Computed properties of Ge3Ga2Te6 (R-3m)

Ge3Ga2Te6 was modelled from Ge3Bi2Te6 (R-3m; itself a constructed crystal) by replacing Bi by Ga.

r2SCAN+rVV10: meta-GGA DFT (VASP), gave the structure
rev-vdW-DF2: plane-wave DFT (Quantum ESPRESSO), relaxed for itself
TASK: meta-GGA DFT (VASP), at the r2SCAN+rVV10 geometry

Computing times, on virtual CPUs of a shared Intel Xeon server
Method | k-points | One run
r2SCAN+rVV10 (VASP) | 8×8×8 | not given
rev-vdW-DF2 (Quantum ESPRESSO) | 8×8×8 | 4.2 min on 16 CPUs
TASK (VASP) | 8×8×8 | not given
HSE06 (VASP) | 4×4×4 | not given
One run is the wall time to compute the 11-atom cell from scratch, at fixed geometry with those k-points, plus any analysis of its bands, orbitals and charges, which differs between methods.

A machine-learned potential finds that this structure, once disturbed, distorts and gains at least 11 meV per atom. TASK is a meta-GGA for band gaps, whose exchange depends strongly on the kinetic energy density, with LDA correlation. The density of states is a broadened average over interpolated bands, and can be 20% or more from the value at the Fermi level itself.

Formation energy (eV/atom): r2SCAN+rVV10 gives −0.111, rev-vdW-DF2 gives −0.128
Volume per atom (Å³): r2SCAN+rVV10 gives 26.69, rev-vdW-DF2 gives 26.90
Density of states within 0.4 eV of E_F (states/eV per atom): r2SCAN+rVV10 gives 0.34, rev-vdW-DF2 gives 0.42, TASK gives 0.30

It has no band gap in r2SCAN+rVV10.

The crystal is trigonal (R-3m). Its primitive cell in fractional coordinates:
a, b, c = 4.085, 4.085, 20.447 Å; α, β, γ = 95.73°, 95.73°, 60°
Ge 0 0 0
Ge 0.2752 0.2752 0.8256
Ge 0.7248 0.7248 0.1744
Te 0.0854 0.0854 0.2561
Te 0.9146 0.9146 0.7439
Te 0.1933 0.1933 0.5798
Te 0.8067 0.8067 0.4202
Te 0.362 0.362 0.0859
Te 0.638 0.638 0.9141
Ga 0.4514 0.4514 0.3541
Ga 0.5486 0.5486 0.6459